Relaxed structures from a DFT study of a regular In-O bond near the interface of amorphous Al2O3 on amorphous InGaZn4O7

They can include metastable forms and reference structures, such as a clean host or a free molecule. Learned potentials proposed many of the starting structures, and made any amorphous part.

A reaction's end (Al52Ga11H2In11O156Zn44), relaxed in HSE06:
276
Lattice="11 0 0 0 11 0 0 0 25.5228" pbc="T T T"
Al 3.594 1.351 0.005
Zn 0.428 1.245 0.097
O 5.52 3.893 0.159
O 8.555 7.771 0.158
Al 10.58 4.656 0.33
Zn 5.053 8.646 0.347
Zn 2.184 7.057 0.378
Zn 10.496 7.935 0.435
Ga 6.638 0.5 0.475
O 6.997 9.737 0.55
In 7.52 5.838 0.663
O 3.174 8.912 0.753
H 1.449 3.275 0.883
Zn 8.616 2.265 1.427
O 3.052 5.732 1.359
O 5.974 7.239 1.384
O 3.88 1.817 1.724
O 10.414 1.504 1.797
H 2.706 2.792 1.773
O 1.842 3.303 1.792
O 7.768 3.943 2.038
O 6.843 1.345 2.084
O 10.668 4.602 2.112
O 0.883 7.575 2.082
In 7.74 8.462 2.094
In 5.755 3.199 2.277
Zn 4.484 6.529 2.395
Zn 1.397 5.595 2.504
O 8.486 6.562 2.538
Zn 2.384 8.864 2.613
Zn 10.746 10.873 2.798
O 9.571 9.318 2.93
Zn 0.401 2.758 3.142
O 1.702 10.637 3.058
Ga 3.093 0.872 3.167
O 4.847 4.843 3.3
In 8.976 4.814 3.577
Zn 10.556 7.694 3.556
O 3.816 7.913 3.633
O 6.996 9.592 3.632
Zn 6.365 0.643 3.873
O 4.48 10.954 3.883
O 2.276 2.251 4.119
O 5.635 2.528 4.356
O 1.982 5.416 4.405
Zn 5.326 8.933 4.438
Ga 8.676 9.982 4.584
O 10.278 3.358 4.653
In 3.459 3.817 4.702
O 10.311 0.122 4.779
Zn 5.8 5.669 4.799
O 0.953 8.345 4.888
O 9.987 6.284 4.97
Zn 2.631 7.271 5.07
Zn 1.038 10.286 5.233
O 7.628 4.982 5.257
O 7.729 0.404 5.367
O 6.369 7.327 5.527
In 0.41 4.814 5.709
Zn 4.3 0.409 5.778
O 8.949 8.593 5.755
Zn 9.465 1.526 5.927
Ga 8.148 6.829 5.87
O 4.694 4.627 6.092
In 6.504 3.204 6.183
O 5.17 9.701 6.219
O 2.448 0.153 6.253
In 10.748 7.909 6.607
O 1.843 3.603 6.689
O 3.26 7.701 6.845
Zn 1.569 1.673 6.944
Zn 6.695 10.783 6.928
O 5.417 1.439 7.029
O 8.237 2.439 7.15
Zn 5.327 8.068 7.198
O 0.578 6.133 7.404
O 0.734 9.445 7.5
Zn 2.765 9.544 7.499
O 10.763 1.478 7.576
O 8.765 6.893 7.704
Zn 4.719 5.088 7.985
O 6.298 4.029 8.19
Zn 2.345 6.757 8.237
Zn 9.739 2.846 8.547
Ga 1.996 3.816 8.543
O 5.628 6.742 8.536
O 6.844 9.681 8.491
Zn 4.265 1.167 8.582
Zn 0.075 10.847 8.642
Zn 7.025 2.348 8.804
Zn 7.344 5.624 8.827
O 2.598 2.114 8.907
O 3.871 10.284 8.931
Zn 10.279 5.705 8.955
O 3.144 5.111 9.122
In 8.386 8.504 9.13
O 8.82 4.462 9.344
O 0.426 4.004 9.439
O 9.546 10.128 9.709
O 2.372 7.745 9.841
O 5.707 1.407 9.941
O 8.594 2.039 10.082
Zn 5.742 10.237 10.099
O 10.47 7.127 10.254
O 1.207 10.969 10.254
O 7.569 7.092 10.402
Zn 5.562 7.28 10.395
In 2.88 9.612 10.698
Ga 8.591 0.366 10.827
In 2.17 1.695 10.984
Ga 8.447 3.679 11.106
Ga 1.108 7.268 11.053
Zn 3.49 5.109 11.235
O 4.789 8.839 11.245
Ga 5.427 2.472 11.399
O 6.63 3.892 11.361
Zn 0.426 4.402 11.402
Zn 10.821 9.985 11.393
O 7.193 10.412 11.4
O 3.728 3.187 11.523
Zn 9.003 6.959 11.727
O 3.499 0.317 11.828
O 9.616 4.939 11.848
O 4.966 6.147 11.944
O 1.219 8.812 12.04
O 1.724 5.781 12.051
O 9.817 0.424 12.179
O 0.748 2.656 12.163
O 9.421 8.648 12.655
Zn 6.487 5.299 12.778
O 8.477 2.639 12.897
Zn 4.748 7.852 12.982
Zn 7.77 9.592 13.04
O 5.64 1.64 13.142
Ga 10.202 1.975 13.124
Al 4.127 0.548 13.428
O 8.007 6.243 13.619
Zn 0.039 8.589 13.688
Zn 9.677 5.297 13.8
O 3.023 7.55 13.89
Al 2.02 6.09 14.038
Ga 7.124 2.43 14.117
Zn 4.311 3.269 14.068
O 6.349 8.337 14.111
Zn 1.57 2.706 14.157
O 2.732 4.449 14.24
O 0.24 6.684 14.244
O 3.191 1.677 14.288
O 6.188 4.074 14.341
O 4.233 10.001 14.346
O 0.194 1.268 14.441
O 10.555 3.755 14.397
O 7.222 10.646 14.622
O 1.245 9.645 14.841
Al 7.571 7.323 14.974
Al 2.863 8.938 14.951
Al 5.796 9.773 15.255
Al 0.37 0.013 15.567
O 7.795 1.9 15.776
O 9.031 7.844 15.854
Al 8.127 0.195 15.993
O 4.348 5.705 16.016
O 1.838 6.032 16.004
O 9.716 10.44 15.972
Al 10.762 3.794 16.114
Al 2.971 4.447 16.149
Al 5.892 4.786 16.055
Al 0.201 6.725 16.066
O 4.585 3.258 16.163
O 6.818 6.384 16.235
O 1.495 3.276 16.266
O 5.326 0.181 16.558
O 10.103 5.44 16.59
O 3.175 8.435 16.6
O 6.342 8.912 16.706
O 7.389 4.17 16.975
Al 9.726 8.979 16.972
O 0.915 0.548 17.068
Al 4.833 1.797 17.115
O 0.327 8.209 17.072
O 9.847 2.893 17.245
Al 3.486 6.511 17.397
Al 1.612 2.017 17.532
Al 7.954 2.556 17.526
Al 8.533 5.392 17.527
O 7.725 0.018 17.733
Al 6.402 7.472 17.794
Al 1.916 8.676 17.837
O 3.278 1.553 17.947
O 3.063 4.745 17.933
Al 6.066 10.259 17.975
O 6.157 2.356 18.213
O 4.998 6.586 18.436
O 7.761 6.613 18.566
O 2.397 7.211 18.625
O 9.476 9.449 18.669
O 1.082 2.958 18.925
O 2.207 10.054 18.857
O 8.78 1.914 19.083
Al 10.185 3.092 19.095
O 9.153 4.593 19.086
O 5.974 8.839 19.081
Al 8.924 0.153 19.235
O 5.07 0.149 19.32
Al 3.312 0.366 19.261
Al 2.493 4.199 19.476
Al 5.716 3.116 19.722
O 6.429 4.709 20.05
O 3.919 3.125 20.103
O 1.126 5.301 20.076
Al 8.167 5.644 20.134
Al 5.172 5.952 20.072
Al 9.995 8.525 20.062
O 0.719 8.433 20.162
O 10.658 0.268 20.264
Al 2.014 6.973 20.331
Al 1.165 10.168 20.429
O 9.319 7.017 20.454
O 3.555 5.595 20.636
Al 5.026 8.661 20.564
O 7.738 10.83 20.554
Al 6.086 0.364 20.849
O 2.425 0.451 20.804
O 10.517 3.038 20.935
O 3.3 8.346 20.972
O 5.867 2.082 21.148
O 5.833 7.175 21.188
Al 0.563 4.36 21.422
O 9.498 9.205 21.639
O 5.274 10.012 21.649
Al 10.724 1.44 21.667
Al 4.217 2.654 21.846
O 2.182 3.76 22.047
O 8.352 5.567 22
O 1.819 6.653 22.131
Al 9.006 7.314 22.175
Al 8.385 10.503 22.22
O 0.916 10.117 22.37
O 9.216 1.142 22.52
Al 3.266 5.354 22.494
Al 2.32 0.351 22.601
Al 2.963 8.081 22.738
O 3.922 1.184 22.798
O 4.691 4.097 22.821
O 6.817 0.337 22.987
O 1.023 1.654 22.964
O 10.77 4.809 22.958
O 7.614 7.942 23.003
Al 5.953 7.23 23.075
O 4.189 6.839 23.16
Al 8.928 4.599 23.307
O 10.419 7.508 23.251
O 7.535 3.39 23.368
Al 10.59 9.321 23.358
Al 5.049 10.575 23.374
Al 7.875 1.674 23.533
O 3.244 9.857 23.458
Al 0.801 6.376 23.642
Al 1.631 3.303 23.784
O 8.944 9.96 23.882
Al 6.035 4.225 23.988
O 2.252 5.113 24.069
O 5.733 8.884 24.07
O 6.503 5.891 24.201
O 1.905 7.901 24.199
Al 7.686 8.895 24.544
O 2.999 2.793 24.807
Al 2.098 9.601 24.969
O 5.029 0.425 25.076
O 9.011 4.778 25.076
O 0.27 9.577 25.077
O 0.389 3.214 25.159
O 8.008 1.486 25.253
O 2.135 0.36 25.391
O 0.31 6.18 25.398
Zn 3.615 4.509 25.495

A reaction's end (Al52Ga11H2In11O156Zn44), relaxed in HSE06:
276
Lattice="11 0 0 0 11 0 0 0 25.5228" pbc="T T T"
Zn 0.542 1.329 0.054
O 5.616 3.967 0.133
O 8.574 7.762 0.134
Zn 5.059 8.659 0.333
Al 10.671 4.597 0.354
Zn 2.171 7.03 0.422
Zn 10.5 7.878 0.445
Ga 6.624 0.505 0.47
O 7.018 9.743 0.532
In 7.575 5.848 0.607
O 3.168 9.048 0.723
H 3.343 10.711 1.15
O 3.37 0.684 1.238
O 5.99 7.254 1.319
Zn 8.677 2.224 1.372
O 3.067 5.696 1.405
H 3.359 3.018 1.603
O 10.499 1.498 1.746
O 6.813 1.39 2.053
O 7.984 3.927 2.058
O 10.937 4.471 2.117
O 0.919 7.591 2.08
In 7.73 8.454 2.082
In 5.968 3.384 2.303
O 3.918 2.845 2.368
Zn 4.509 6.612 2.391
O 8.514 6.543 2.476
Zn 1.416 5.678 2.585
Zn 2.354 8.912 2.644
Zn 10.714 10.867 2.761
O 9.551 9.317 2.894
Ga 2.999 1.028 3.051
O 1.643 10.649 3.131
Zn 0.288 2.761 3.174
O 5.112 5.071 3.331
Zn 10.59 7.756 3.577
O 3.819 8 3.616
O 6.956 9.605 3.603
In 8.982 4.897 3.685
O 4.401 0.216 3.889
Zn 6.318 0.744 3.876
O 2.043 2.365 3.978
O 5.799 2.671 4.355
In 3.588 3.837 4.383
O 2.11 5.439 4.407
Zn 5.311 8.999 4.482
Ga 8.631 10.008 4.556
O 10.236 0.145 4.749
O 10.177 3.367 4.708
O 10.221 6.253 4.841
O 0.994 8.403 4.901
Zn 5.765 5.793 4.959
Zn 2.672 7.312 5.091
Zn 1.03 10.364 5.126
O 7.671 0.399 5.372
O 7.663 5.2 5.365
O 8.976 8.533 5.618
In 0.495 4.795 5.679
O 6.257 7.473 5.671
Zn 4.183 0.497 5.779
Zn 9.403 1.568 5.913
O 4.616 4.595 6.046
Ga 8.005 6.971 6.009
In 6.449 3.26 6.234
O 5.05 9.802 6.212
O 2.347 0.186 6.283
In 10.755 7.894 6.578
O 1.764 3.58 6.753
O 3.233 7.731 6.886
Zn 6.598 10.849 6.924
O 5.341 1.492 7.034
Zn 1.474 1.687 6.994
O 8.168 2.461 7.168
Zn 5.259 8.231 7.335
O 0.554 6.13 7.415
Zn 2.674 9.573 7.501
O 10.667 1.462 7.596
O 0.68 9.379 7.604
O 8.759 7.009 7.745
Zn 4.641 5.134 7.932
O 6.224 4.072 8.219
Zn 2.287 6.783 8.259
O 6.74 9.651 8.449
Zn 9.692 2.872 8.55
Zn 4.208 1.184 8.591
Ga 1.944 3.829 8.577
O 5.573 6.761 8.553
Zn 0.022 10.839 8.654
Zn 6.977 2.389 8.825
Zn 7.27 5.647 8.892
O 3.827 10.29 8.931
O 2.551 2.127 8.953
Zn 10.251 5.73 8.955
O 3.105 5.119 9.135
In 8.321 8.556 9.187
O 8.772 4.501 9.343
O 0.37 4.011 9.469
O 9.489 10.164 9.731
O 5.67 1.418 9.945
O 2.382 7.724 9.89
O 8.553 2.07 10.095
Zn 5.689 10.262 10.108
O 10.454 7.123 10.287
O 1.164 10.971 10.271
O 7.522 7.113 10.432
Zn 5.499 7.289 10.409
In 2.839 9.619 10.704
Ga 8.56 0.407 10.855
In 2.135 1.696 11.005
Ga 8.421 3.702 11.114
Ga 1.09 7.271 11.079
Zn 3.467 5.117 11.225
O 4.758 8.862 11.258
Ga 5.401 2.486 11.404
O 6.602 3.909 11.36
Zn 0.399 4.414 11.417
Zn 10.781 9.994 11.413
O 7.173 10.403 11.377
O 3.708 3.2 11.565
Zn 8.984 6.962 11.733
O 3.473 0.323 11.834
O 9.589 4.948 11.863
O 4.935 6.155 11.96
O 1.705 5.782 12.075
O 1.19 8.822 12.053
O 9.786 0.443 12.204
O 0.728 2.668 12.181
O 9.4 8.657 12.661
Zn 6.466 5.316 12.783
O 8.452 2.651 12.9
Zn 4.725 7.863 12.989
Zn 7.743 9.592 13.028
O 5.629 1.635 13.139
Ga 10.181 2 13.146
Al 4.113 0.55 13.429
O 7.992 6.253 13.625
Zn 0.018 8.589 13.699
Zn 9.661 5.311 13.815
O 3.007 7.556 13.9
Zn 4.296 3.275 14.042
Al 2.01 6.092 14.033
Ga 7.104 2.431 14.12
O 6.334 8.338 14.11
Zn 1.567 2.706 14.155
O 2.722 4.451 14.245
O 3.187 1.678 14.3
O 6.172 4.076 14.334
O 0.231 6.686 14.257
O 4.222 10.005 14.348
O 0.186 1.28 14.45
O 10.536 3.757 14.392
O 7.214 10.645 14.613
O 1.234 9.647 14.838
Al 7.564 7.337 14.977
Al 2.85 8.945 14.958
Al 5.786 9.779 15.25
Al 0.371 0.016 15.562
O 7.78 1.896 15.775
O 9.022 7.856 15.859
Al 8.127 0.194 15.979
Al 5.886 4.774 16.05
O 4.358 5.713 16
O 1.845 6.035 16.009
O 9.718 10.445 15.963
Al 10.758 3.789 16.106
Al 2.976 4.444 16.138
Al 0.209 6.721 16.079
O 4.587 3.255 16.165
O 6.853 6.366 16.246
O 1.493 3.271 16.266
O 5.332 0.183 16.557
O 10.093 5.439 16.575
O 3.17 8.452 16.608
O 6.335 8.904 16.689
O 7.372 4.151 16.967
Al 9.738 8.986 16.964
O 0.933 0.525 17.066
Al 4.836 1.796 17.124
O 0.335 8.211 17.08
O 9.846 2.873 17.224
Al 3.485 6.521 17.375
Al 1.622 1.998 17.524
Al 7.948 2.55 17.53
Al 8.494 5.408 17.487
O 7.737 0.006 17.719
Al 6.409 7.475 17.789
O 3.079 4.747 17.913
Al 1.921 8.696 17.863
O 3.285 1.542 17.964
Al 6.075 10.258 17.966
O 6.156 2.339 18.242
O 5.002 6.59 18.422
O 7.746 6.6 18.578
O 2.399 7.206 18.611
O 9.506 9.451 18.665
O 1.087 2.95 18.911
O 2.231 10.071 18.897
O 9.147 4.59 19.032
O 8.796 1.903 19.077
Al 10.185 3.106 19.058
O 6.013 8.834 19.062
Al 8.941 0.142 19.212
O 5.091 0.131 19.325
Al 3.335 0.382 19.312
Al 2.507 4.187 19.439
Al 5.693 3.072 19.765
Al 5.209 5.924 20.041
Al 10.043 8.515 20.044
O 3.889 3.096 20.089
O 6.44 4.659 20.062
O 1.169 5.281 20.076
Al 8.199 5.626 20.119
O 0.766 8.43 20.169
O 10.703 0.268 20.269
Al 2.06 6.955 20.321
O 9.361 7.004 20.419
Al 5.066 8.624 20.526
Al 1.213 10.166 20.48
O 7.764 10.81 20.528
O 3.602 5.567 20.621
Al 6.113 0.338 20.854
O 2.499 0.43 20.897
O 10.486 3.092 20.889
O 3.357 8.29 20.935
O 5.898 7.146 21.147
O 5.758 2.023 21.202
Al 0.617 4.324 21.412
Al 10.681 1.496 21.605
O 9.555 9.187 21.624
O 5.31 9.968 21.624
Al 4.078 2.674 21.865
O 8.438 5.532 21.984
O 2.265 3.739 22.061
O 1.881 6.627 22.122
Al 9.069 7.28 22.144
Al 8.43 10.472 22.187
O 0.955 10.059 22.412
O 9.207 1.129 22.471
Al 3.324 5.339 22.483
Al 2.193 0.39 22.724
Al 3.054 8.028 22.706
O 0.945 1.761 22.844
O 4.714 4.069 22.841
O 6.86 0.269 22.938
O 7.681 7.946 22.95
O 3.734 1.343 23.025
O 10.86 4.786 22.955
Al 6.043 7.18 23.022
O 4.278 6.793 23.13
O 10.47 7.467 23.23
O 7.598 3.362 23.349
Al 9.002 4.572 23.315
Al 10.603 9.278 23.361
O 3.39 9.729 23.41
Al 5.179 10.364 23.366
Al 7.891 1.634 23.512
Al 0.858 6.35 23.638
Al 1.609 3.342 23.82
Al 6.105 4.215 23.945
O 8.985 9.953 23.868
O 2.312 5.101 24.071
O 6.619 5.868 24.125
O 5.825 8.787 24.074
O 2.003 7.811 24.195
Al 7.733 8.88 24.526
O 1.994 0.323 24.694
Al 2.093 9.512 24.817
O 5.117 0.379 24.919
Al 3.553 1.238 24.971
O 2.886 2.825 25.067
O 0.311 3.178 25.073
O 9.084 4.775 25.087
O 0.297 9.441 25.079
O 8.012 1.457 25.231
O 0.357 6.147 25.406
Zn 3.699 4.55 25.475
